Relaxed surfaces of Zr7As4 (C2/m)

Miller indices refer to the conventional cell with roughly a = 16.2 Å, b = 3.7 Å, c = 15.1 Å, beta = 104.9°. A slab's termination, or an adsorbate's site, needn't be the most stable one. Unless it was free, the lattice is the bulk crystal's, which may come from another functional.

A (10-1) slab (16 As and 28 Zr atoms), relaxed in r2SCAN:
44
Lattice="3.7031 0 0 0 19.1496 0 0 0 26.8441" pbc="T T F"
As 0 10.061 7.526
As 0 18.52 7.709
Zr 1.852 1.24 8.323
Zr 1.852 8.241 8.304
Zr 1.852 11.734 8.679
Zr 0 14.47 8.755
Zr 1.852 17.018 9.14
Zr 1.852 4.817 9.309
As 0 2.757 9.735
As 0 6.823 9.819
Zr 0 9.558 10.323
Zr 0 19.115 10.45
As 0 12.353 10.615
As 0 16.332 11.165
Zr 1.852 14.307 11.296
Zr 0 4.803 11.723
Zr 1.852 2.239 11.803
Zr 1.852 7.376 11.97
Zr 1.852 11.053 12.263
Zr 1.852 17.716 12.765
As 0 0.603 13.074
As 0 9.174 13.137
As 1.852 4.72 13.707
As 1.852 13.291 13.77
Zr 0 15.328 14.079
Zr 0 2.841 14.581
Zr 0 6.518 14.874
Zr 0 11.655 15.041
Zr 1.852 9.091 15.121
Zr 0 18.736 15.548
As 1.852 16.711 15.679
As 1.852 1.541 16.229
Zr 1.852 13.928 16.395
Zr 1.852 4.336 16.521
As 1.852 7.071 17.025
As 1.852 11.137 17.109
Zr 0 9.077 17.535
Zr 0 16.026 17.705
Zr 1.852 18.573 18.089
Zr 0 2.16 18.165
Zr 0 5.653 18.54
Zr 0 12.654 18.521
As 1.852 14.524 19.135
As 1.852 3.833 19.318

A (10-1) slab with As2 beyond the crystal's formula (34 As and 56 Zr atoms), relaxed in r2SCAN:
90
Lattice="7.4062 0 0 0 19.1496 0 0 0 27.9706" pbc="T T F"
As 0.001 8.881 7.595
As 1.848 4.758 8.072
As 5.558 4.757 8.073
As 1.853 13.315 8.275
As 5.553 13.316 8.275
Zr 0.001 2.948 8.847
Zr 3.703 2.955 8.863
Zr 0 15.149 8.898
Zr 3.703 15.179 8.898
Zr 0 6.508 9.075
Zr 3.703 6.413 9.241
Zr 1.943 9.222 9.293
Zr 5.464 9.222 9.292
Zr 7.405 11.735 9.617
Zr 3.704 11.848 9.685
Zr 3.705 18.708 9.886
Zr 7.405 18.71 9.885
As 1.849 16.663 10.326
As 5.557 16.663 10.324
As 1.85 1.558 10.386
As 5.556 1.558 10.388
Zr 1.845 4.292 10.875
Zr 5.562 4.291 10.875
Zr 1.833 13.879 11.026
Zr 5.573 13.881 11.026
As 1.827 7.098 11.123
As 5.579 7.096 11.124
As 1.854 11.086 11.698
As 5.551 11.086 11.7
Zr 3.707 9.038 11.848
Zr 7.403 9.058 11.875
Zr 1.85 18.702 12.306
Zr 5.555 18.702 12.309
Zr 3.704 16.143 12.395
Zr 7.405 16.142 12.394
Zr 0.001 2.126 12.529
Zr 3.703 2.121 12.533
Zr 0.001 5.808 12.793
Zr 3.703 5.802 12.796
Zr 7.404 12.439 13.299
Zr 3.706 12.459 13.33
As 1.851 14.493 13.648
As 1.851 3.93 13.682
As 5.555 3.931 13.685
As 5.555 14.497 13.655
As 0.001 8.04 14.323
As 3.702 8.035 14.315
As 0 18.602 14.289
As 3.702 18.601 14.286
Zr 5.552 10.073 14.64
Zr 1.854 10.093 14.671
Zr 1.851 16.725 15.177
Zr 5.554 16.73 15.175
Zr 1.851 1.257 15.441
Zr 5.555 1.262 15.438
Zr 1.852 6.39 15.577
Zr 5.554 6.389 15.576
Zr 0.001 3.83 15.665
Zr 3.702 3.83 15.662
Zr 1.855 13.475 16.096
Zr 5.551 13.495 16.123
As 3.706 11.446 16.271
As 7.403 11.446 16.272
As 0.025 15.434 16.847
As 3.678 15.436 16.847
Zr 0.019 8.654 16.944
Zr 3.685 8.652 16.944
Zr 0.007 18.24 17.096
Zr 3.696 18.241 17.096
As 0.001 1.825 17.584
As 3.701 1.824 17.582
As 0.002 5.87 17.645
As 3.701 5.869 17.646
Zr 1.853 3.822 18.085
Zr 5.553 3.824 18.085
Zr 5.553 10.685 18.285
Zr 1.853 10.798 18.354
Zr 3.794 13.31 18.678
Zr 7.314 13.311 18.677
Zr 5.555 16.119 18.729
Zr 1.852 16.024 18.895
Zr 1.851 0.435 19.123
Zr 5.555 0.428 19.108
Zr 1.852 7.384 19.073
Zr 5.554 7.354 19.073
As 3.705 9.216 19.696
As 7.404 9.217 19.695
As 0.003 17.774 19.898
As 3.699 17.775 19.898
As 1.85 13.652 20.375

A (10-1) slab with As4 beyond the crystal's formula (36 As and 56 Zr atoms), relaxed in r2SCAN:
92
Lattice="7.4062 0 0 0 19.1496 0 0 0 28.3594" pbc="T T F"
As 7.401 0.185 7.791
As 1.85 11.296 8.145
As 5.553 15.193 8.277
As 1.854 15.296 8.294
As 1.85 4.649 8.477
As 5.554 4.66 8.47
Zr 0.11 13.352 8.946
Zr 3.595 13.343 8.953
Zr 0.005 6.485 9.104
Zr 3.696 6.505 9.108
Zr 7.381 16.986 9.274
Zr 3.722 16.907 9.447
Zr 1.933 0.576 9.486
Zr 5.474 0.579 9.493
Zr 7.399 3.094 9.831
Zr 3.708 3.202 9.885
Zr 0.112 10.109 9.952
Zr 3.591 10.108 9.956
As 5.555 8.086 10.449
As 1.85 8.008 10.532
As 5.555 12.037 10.48
As 1.853 12.147 10.798
Zr 1.852 14.826 11.072
Zr 5.552 14.776 11.051
Zr 1.83 5.228 11.231
Zr 5.573 5.253 11.217
As 1.824 17.613 11.32
As 5.582 17.598 11.326
As 1.855 2.442 11.903
As 5.55 2.45 11.907
Zr 3.709 0.398 12.043
Zr 7.4 0.416 12.075
Zr 1.855 10.056 12.502
Zr 5.55 10.074 12.472
Zr 3.711 7.526 12.581
Zr 7.397 7.531 12.573
Zr 3.731 12.644 12.728
Zr 7.376 12.65 12.705
Zr 3.706 16.307 12.993
Zr 7.402 16.315 12.991
Zr 3.706 3.827 13.532
Zr 7.401 3.803 13.5
As 1.845 5.872 13.84
As 5.56 5.869 13.848
As 1.859 14.449 13.905
As 5.547 14.458 13.891
As 3.711 9.947 14.468
As 7.399 9.956 14.455
As 0.007 18.534 14.519
As 3.698 18.536 14.511
Zr 5.552 1.429 14.828
Zr 1.856 1.453 14.859
Zr 1.855 8.09 15.369
Zr 5.552 8.098 15.367
Zr 5.527 11.761 15.631
Zr 1.882 11.755 15.654
Zr 1.861 16.875 15.786
Zr 5.547 16.879 15.778
Zr 3.708 14.331 15.887
Zr 7.403 14.349 15.857
Zr 1.858 4.84 16.284
Zr 5.549 4.858 16.316
As 3.708 2.806 16.452
As 7.403 2.814 16.456
As 0.028 6.792 17.039
As 3.676 6.808 17.034
Zr 0.022 0.028 17.128
Zr 3.685 0.002 17.142
Zr 3.706 9.63 17.309
Zr 7.405 9.579 17.287
As 7.405 12.258 17.561
As 0.002 16.397 17.828
As 3.702 12.369 17.879
As 3.702 16.319 17.91
Zr 1.739 14.296 18.407
Zr 5.666 14.298 18.404
Zr 5.549 2.054 18.474
Zr 1.859 2.161 18.528
Zr 3.784 4.676 18.866
Zr 7.325 4.679 18.874
Zr 5.536 7.498 18.912
Zr 1.876 7.419 19.085
Zr 1.847 17.921 19.255
Zr 5.562 17.9 19.251
Zr 1.741 11.053 19.413
Zr 5.662 11.062 19.406
As 0.002 0.606 19.882
As 3.704 0.596 19.889
As 7.403 9.109 20.065
As 3.704 9.212 20.083
As 0.002 13.109 20.214
As 1.856 5.07 20.568

A (10-1) slab with As2Zr7 beyond the crystal's formula (30 As and 56 Zr atoms), relaxed in r2SCAN:
86
Lattice="7.4062 0 0 0 19.1496 0 0 0 26.8441" pbc="T T F"
As -0.001 10.102 7.531
As 3.704 10.1 7.531
As 0 18.548 7.651
Zr 1.852 8.278 8.305
Zr 5.555 8.278 8.307
Zr 1.824 1.277 8.392
Zr 5.582 1.276 8.392
Zr 1.861 11.77 8.684
Zr 5.546 11.771 8.689
Zr 0.012 14.546 8.789
Zr 3.693 14.51 8.774
Zr 1.737 17.009 9.196
Zr 5.669 17.007 9.191
Zr 1.858 4.821 9.301
Zr 5.549 4.821 9.301
As 3.704 2.761 9.745
As 7.405 2.795 9.743
As 0.001 6.841 9.809
As 3.702 6.839 9.81
Zr 0.001 9.579 10.326
Zr 3.702 9.575 10.325
Zr 3.704 19.09 10.353
Zr 7.404 19.113 10.444
As 0.003 12.373 10.622
As 3.7 12.372 10.627
As 0 16.309 11.246
As 3.703 16.341 11.155
Zr 1.861 14.312 11.345
Zr 5.545 14.313 11.32
Zr 0.001 4.824 11.719
Zr 3.702 4.821 11.721
Zr 1.85 2.25 11.795
Zr 5.556 2.25 11.798
Zr 1.85 7.389 11.969
Zr 5.556 7.387 11.967
Zr 1.852 11.069 12.276
Zr 5.554 11.06 12.269
Zr 1.853 17.718 12.768
Zr 5.553 17.722 12.766
As 3.702 0.604 13.012
As 0.002 0.609 13.062
As 0 9.184 13.144
As 3.703 9.184 13.143
As 1.851 4.71 13.701
As 5.555 4.71 13.7
As 1.853 13.29 13.832
As 5.553 13.285 13.782
Zr 0.002 15.322 14.078
Zr 3.702 15.325 14.076
Zr 0 2.834 14.576
Zr 3.703 2.825 14.568
Zr 3.704 6.505 14.875
Zr 7.405 6.507 14.877
Zr 3.705 11.644 15.049
Zr 7.405 11.644 15.046
Zr 1.852 9.073 15.123
Zr 5.554 9.07 15.125
Zr 0.009 18.731 15.524
Zr 3.694 18.732 15.499
As 5.555 16.735 15.598
As 1.852 16.703 15.689
As 1.854 1.522 16.218
As 5.551 1.521 16.222
Zr 5.556 13.931 16.4
Zr 1.853 4.318 16.519
Zr 5.553 4.315 16.518
Zr 1.851 13.954 16.491
As 1.852 7.055 17.034
As 5.554 7.053 17.035
As 1.851 11.133 17.1
As 5.556 11.099 17.101
Zr 0.006 9.073 17.543
Zr 3.697 9.073 17.543
Zr 3.818 16.034 17.648
Zr 7.292 16.037 17.653
Zr 1.861 18.534 18.07
Zr 5.543 18.498 18.056
Zr 0.008 2.123 18.156
Zr 3.694 2.124 18.16
Zr 0 5.616 18.537
Zr 3.703 5.616 18.539
Zr 3.73 12.617 18.452
Zr 7.379 12.618 18.452
As 5.554 14.495 19.193
As 1.85 3.794 19.313
As 5.555 3.792 19.313

A (10-1) slab with As2Zr5 beyond the crystal's formula (30 As and 54 Zr atoms), relaxed in r2SCAN:
84
Lattice="3.7031 0 0 0 38.2992 0 0 0 26.8441" pbc="T T F"
As 0 10.043 7.518
As 0 29.277 7.612
As 0 18.53 7.714
Zr 1.852 8.217 8.293
Zr 1.852 20.398 8.333
Zr 1.852 27.441 8.35
Zr 1.852 11.717 8.675
Zr 0 14.466 8.758
Zr 1.852 30.931 8.798
Zr 0 33.692 8.928
Zr 1.852 17.023 9.138
Zr 1.852 4.788 9.264
Zr 1.852 23.992 9.322
Zr 1.852 36.053 9.255
As 0 2.776 9.655
As 0 21.923 9.737
As 0 6.803 9.797
As 0 26.002 9.845
Zr 0 38.25 10.233
Zr 0 9.549 10.311
Zr 0 28.738 10.396
Zr 0 19.123 10.454
As 0 12.345 10.612
As 0 31.521 10.745
As 0 16.334 11.164
As 0 35.493 11.217
Zr 1.852 14.305 11.293
Zr 1.852 33.457 11.452
Zr 1.852 2.225 11.644
Zr 0 4.805 11.691
Zr 0 23.962 11.73
Zr 1.852 21.399 11.809
Zr 1.852 7.373 11.945
Zr 1.852 26.532 11.993
Zr 1.852 11.045 12.261
Zr 1.852 30.224 12.383
Zr 1.852 36.877 12.746
Zr 1.852 17.718 12.766
As 0 0.587 12.883
As 0 9.159 13.126
As 0 19.758 13.078
As 0 28.314 13.182
As 1.852 4.729 13.662
As 1.852 23.885 13.718
As 1.852 13.286 13.766
As 1.852 32.457 13.961
Zr 0 15.325 14.078
Zr 0 34.466 14.098
Zr 0 2.82 14.461
Zr 0 21.999 14.583
Zr 0 6.512 14.851
Zr 0 25.671 14.899
Zr 0 11.645 15.036
Zr 1.852 9.081 15.114
Zr 1.852 28.238 15.153
Zr 0 30.819 15.2
Zr 0 37.886 15.392
Zr 0 18.739 15.551
As 1.852 35.85 15.627
As 1.852 16.71 15.68
As 1.852 1.523 16.1
As 1.852 20.698 16.232
Zr 1.852 4.305 16.448
Zr 1.852 13.921 16.39
Zr 1.852 23.494 16.533
Zr 1.852 33.092 16.611
As 1.852 7.041 16.999
As 1.852 26.24 17.047
As 1.852 11.121 17.107
As 1.852 30.267 17.189
Zr 0 9.052 17.522
Zr 0 28.256 17.58
Zr 0 35.29 17.589
Zr 0 16.021 17.706
Zr 1.852 37.651 17.916
Zr 0 2.113 18.046
Zr 1.852 18.577 18.086
Zr 0 21.326 18.169
Zr 0 5.602 18.494
Zr 0 12.646 18.511
Zr 0 24.827 18.551
As 1.852 14.514 19.13
As 1.852 3.767 19.232
As 1.852 23.001 19.326

A (10-1) slab with Zr2 beyond the crystal's formula (32 As and 58 Zr atoms), relaxed in r2SCAN:
90
Lattice="3.7031 0 0 0 38.2992 0 0 0 28.7926" pbc="T T F"
Zr 0 3.651 8.04
As 0 10.004 8.534
As 0 29.246 8.477
As 0 18.489 8.676
As 0 37.655 8.691
Zr 1.852 1.359 9.145
Zr 1.852 27.419 9.237
Zr 1.852 8.163 9.287
Zr 1.852 20.363 9.285
Zr 1.852 30.922 9.634
Zr 1.852 11.691 9.679
Zr 0 14.435 9.739
Zr 0 33.663 9.736
Zr 1.852 16.991 10.11
Zr 1.852 36.183 10.129
Zr 1.852 4.805 10.196
Zr 1.852 23.967 10.246
As 0 2.767 10.698
As 0 21.9 10.676
As 0 25.983 10.748
As 0 6.817 10.872
Zr 0 9.539 11.328
Zr 0 28.721 11.263
Zr 0 19.102 11.412
Zr 0 38.276 11.406
As 0 12.328 11.613
As 0 31.521 11.577
As 0 16.316 12.14
As 0 35.498 12.15
Zr 1.852 14.288 12.283
Zr 1.852 33.469 12.278
Zr 1.852 2.23 12.713
Zr 0 4.78 12.747
Zr 0 23.958 12.651
Zr 1.852 21.389 12.752
Zr 1.852 26.54 12.905
Zr 1.852 7.356 12.987
Zr 1.852 30.211 13.212
Zr 1.852 11.034 13.271
Zr 1.852 17.712 13.732
Zr 1.852 36.882 13.755
As 0 0.616 14.042
As 0 19.754 14.031
As 0 28.322 14.077
As 0 9.156 14.157
As 1.852 23.888 14.635
As 1.852 4.722 14.716
As 1.852 13.29 14.761
As 1.852 32.427 14.751
Zr 0 34.461 15.038
Zr 0 15.332 15.06
Zr 0 22.009 15.522
Zr 0 2.832 15.581
Zr 0 25.687 15.806
Zr 0 6.504 15.887
Zr 0 11.654 16.04
Zr 1.852 28.263 16.046
Zr 1.852 9.085 16.142
Zr 0 30.814 16.08
Zr 0 18.755 16.51
Zr 0 37.874 16.515
As 1.852 35.844 16.643
As 1.852 16.727 16.652
As 1.852 1.523 17.216
As 1.852 20.715 17.18
Zr 1.852 13.942 17.38
Zr 1.852 33.067 17.387
Zr 1.852 4.323 17.53
Zr 1.852 23.505 17.464
As 1.852 26.227 17.92
As 1.852 7.06 18.045
As 1.852 11.143 18.117
As 1.852 30.277 18.094
Zr 0 9.077 18.547
Zr 0 28.238 18.597
Zr 0 16.053 18.682
Zr 0 35.16 18.663
Zr 1.852 18.608 19.053
Zr 0 21.353 19.113
Zr 1.852 37.679 19.057
Zr 0 2.121 19.159
Zr 0 12.681 19.508
Zr 0 24.881 19.505
Zr 0 5.625 19.556
Zr 0 31.684 19.648
As 1.852 14.554 20.116
As 1.852 33.687 20.102
As 1.852 3.797 20.316
As 1.852 23.04 20.259
Zr 1.852 29.392 20.753

A (10-1) slab with As8Zr6 beyond the crystal's formula (24 As and 34 Zr atoms), relaxed in r2SCAN:
58
Lattice="3.7031 0 0 0 19.1496 0 0 0 32.8722" pbc="T T F"
As 0 12.494 7.396
Zr 1.852 14.333 8.181
As 0 16.242 8.442
Zr 1.852 11.217 8.911
As 0 0.634 9.674
Zr 1.852 17.751 9.74
As 0 9.611 10.02
As 1.852 4.782 10.604
As 1.852 13.274 10.64
Zr 0 15.31 11.098
Zr 0 2.857 11.175
Zr 0 6.445 11.752
Zr 1.852 9.167 11.846
Zr 0 11.715 12.094
Zr 0 18.818 12.196
As 1.852 16.756 12.556
As 1.852 1.65 12.904
Zr 1.852 13.889 13.338
Zr 1.852 4.336 13.389
As 1.852 7.088 13.718
As 1.852 11.072 14.143
Zr 0 9.037 14.433
Zr 0 16.145 14.631
Zr 1.852 18.704 14.72
Zr 0 2.13 14.997
Zr 0 5.811 15.375
Zr 0 12.45 15.725
As 1.852 14.515 15.96
As 1.852 3.912 16.205
As 0 18.62 16.668
As 0 8.018 16.912
Zr 1.852 10.083 17.148
Zr 1.852 16.721 17.497
Zr 1.852 1.253 17.876
Zr 0 3.828 18.152
Zr 1.852 6.387 18.241
Zr 1.852 13.496 18.439
As 0 11.461 18.729
As 0 15.444 19.154
Zr 0 8.643 19.534
Zr 0 18.196 19.483
As 0 1.733 19.968
As 0 5.776 20.316
Zr 1.852 3.714 20.676
Zr 1.852 10.817 20.778
Zr 0 13.365 21.026
Zr 1.852 16.088 21.12
Zr 1.852 0.526 21.697
Zr 1.852 7.222 21.774
As 0 9.258 22.232
As 0 17.751 22.268
As 1.852 12.921 22.853
Zr 0 4.782 23.132
As 1.852 2.749 23.198
Zr 0 11.316 23.961
As 1.852 6.291 24.43
Zr 0 8.2 24.691
As 1.852 10.039 25.476

A (10-1) slab with As2Zr5 beyond the crystal's formula (14 As and 26 Zr atoms), relaxed in r2SCAN:
40
Lattice="3.7031 0 0 0 19.1496 0 0 0 26.8441" pbc="T T F"
As 0 10.101 7.621
Zr 1.852 8.257 8.35
Zr 1.852 11.75 8.818
Zr 0 14.519 8.941
Zr 1.852 4.803 9.261
Zr 1.852 16.88 9.254
As 0 2.79 9.604
As 0 6.817 9.829
Zr 0 19.088 10.219
Zr 0 9.568 10.399
As 0 12.347 10.766
As 0 16.328 11.218
Zr 1.852 14.29 11.464
Zr 1.852 2.186 11.572
Zr 0 4.783 11.692
Zr 1.852 7.352 11.973
Zr 1.852 11.052 12.409
Zr 1.852 17.722 12.739
As 0 0.588 12.865
As 0 9.109 13.17
As 1.852 4.785 13.674
As 1.852 13.306 13.979
Zr 0 15.321 14.105
Zr 0 2.842 14.435
Zr 0 6.542 14.871
Zr 1.852 9.111 15.153
Zr 0 11.708 15.272
Zr 0 18.754 15.38
As 1.852 16.716 15.626
As 1.852 1.547 16.078
Zr 1.852 4.326 16.445
Zr 1.852 13.955 16.625
As 1.852 7.077 17.015
As 1.852 11.104 17.24
Zr 0 9.091 17.584
Zr 0 16.163 17.59
Zr 1.852 18.525 17.903
Zr 0 2.143 18.026
Zr 0 5.637 18.494
As 1.852 3.793 19.223

A (10-1) slab with Zr7 beyond the crystal's formula (28 As and 56 Zr atoms), relaxed in r2SCAN:
84
Lattice="7.4062 0 0 0 19.1496 0 0 0 26.8441" pbc="T T F"
As 7.404 10.136 7.492
As 7.405 18.533 7.648
Zr 1.826 1.263 8.38
Zr 5.58 1.262 8.388
Zr 1.841 8.313 8.381
Zr 5.565 8.312 8.383
Zr 1.842 11.768 8.732
Zr 5.565 11.772 8.734
Zr 0.012 14.48 8.799
Zr 3.693 14.475 8.781
Zr 1.729 16.985 9.19
Zr 5.676 16.983 9.185
Zr 1.859 4.844 9.294
Zr 5.548 4.843 9.295
As 0 2.798 9.721
As 3.703 2.771 9.721
As 0.001 6.845 9.804
As 3.702 6.866 9.826
Zr 0 9.583 10.338
Zr 3.702 9.606 10.293
Zr 3.701 19.085 10.339
Zr 0 19.106 10.435
As 3.7 12.377 10.647
As 0.003 12.382 10.657
As 3.702 16.339 11.155
Zr 5.545 14.318 11.334
As 0 16.31 11.254
Zr 1.86 14.314 11.36
Zr 0.004 4.817 11.709
Zr 3.699 4.815 11.715
Zr 1.848 2.252 11.775
Zr 5.557 2.254 11.781
Zr 1.851 7.394 11.963
Zr 5.555 7.389 11.962
Zr 1.847 11.056 12.287
Zr 5.559 11.051 12.278
Zr 1.854 17.725 12.766
Zr 5.551 17.725 12.764
As 3.702 0.612 12.999
As 0.001 0.616 13.053
As 3.705 9.176 13.144
As 7.405 9.17 13.153
As 1.849 4.718 13.701
As 5.556 4.724 13.691
As 1.852 13.282 13.845
As 5.554 13.278 13.791
Zr 0.004 15.318 14.08
Zr 3.701 15.318 14.078
Zr 3.707 2.838 14.557
Zr 7.402 2.843 14.566
Zr 3.704 6.5 14.881
Zr 7.405 6.505 14.882
Zr 1.855 9.079 15.129
Zr 5.551 9.077 15.135
Zr 3.706 11.642 15.069
Zr 7.404 11.64 15.064
Zr 0.01 18.726 15.51
Zr 3.694 18.729 15.484
As 5.555 16.733 15.59
As 1.853 16.705 15.689
As 1.855 1.517 16.197
As 5.551 1.512 16.187
Zr 5.555 13.938 16.409
Zr 5.554 4.311 16.507
Zr 1.854 13.958 16.506
Zr 1.853 4.288 16.551
As 1.852 7.028 17.018
As 5.554 7.049 17.04
As 1.852 11.123 17.123
As 5.555 11.096 17.123
Zr 3.696 9.05 17.55
Zr 0.007 9.051 17.549
Zr 3.826 16.059 17.654
Zr 7.285 16.061 17.659
Zr 5.543 18.563 18.045
Zr 3.713 2.126 18.112
Zr 7.396 2.122 18.11
Zr 1.861 18.568 18.063
Zr 3.713 5.581 18.463
Zr 7.395 5.582 18.461
Zr 3.728 12.631 18.464
Zr 7.381 12.632 18.456
As 5.555 14.51 19.196
As 5.557 3.758 19.352
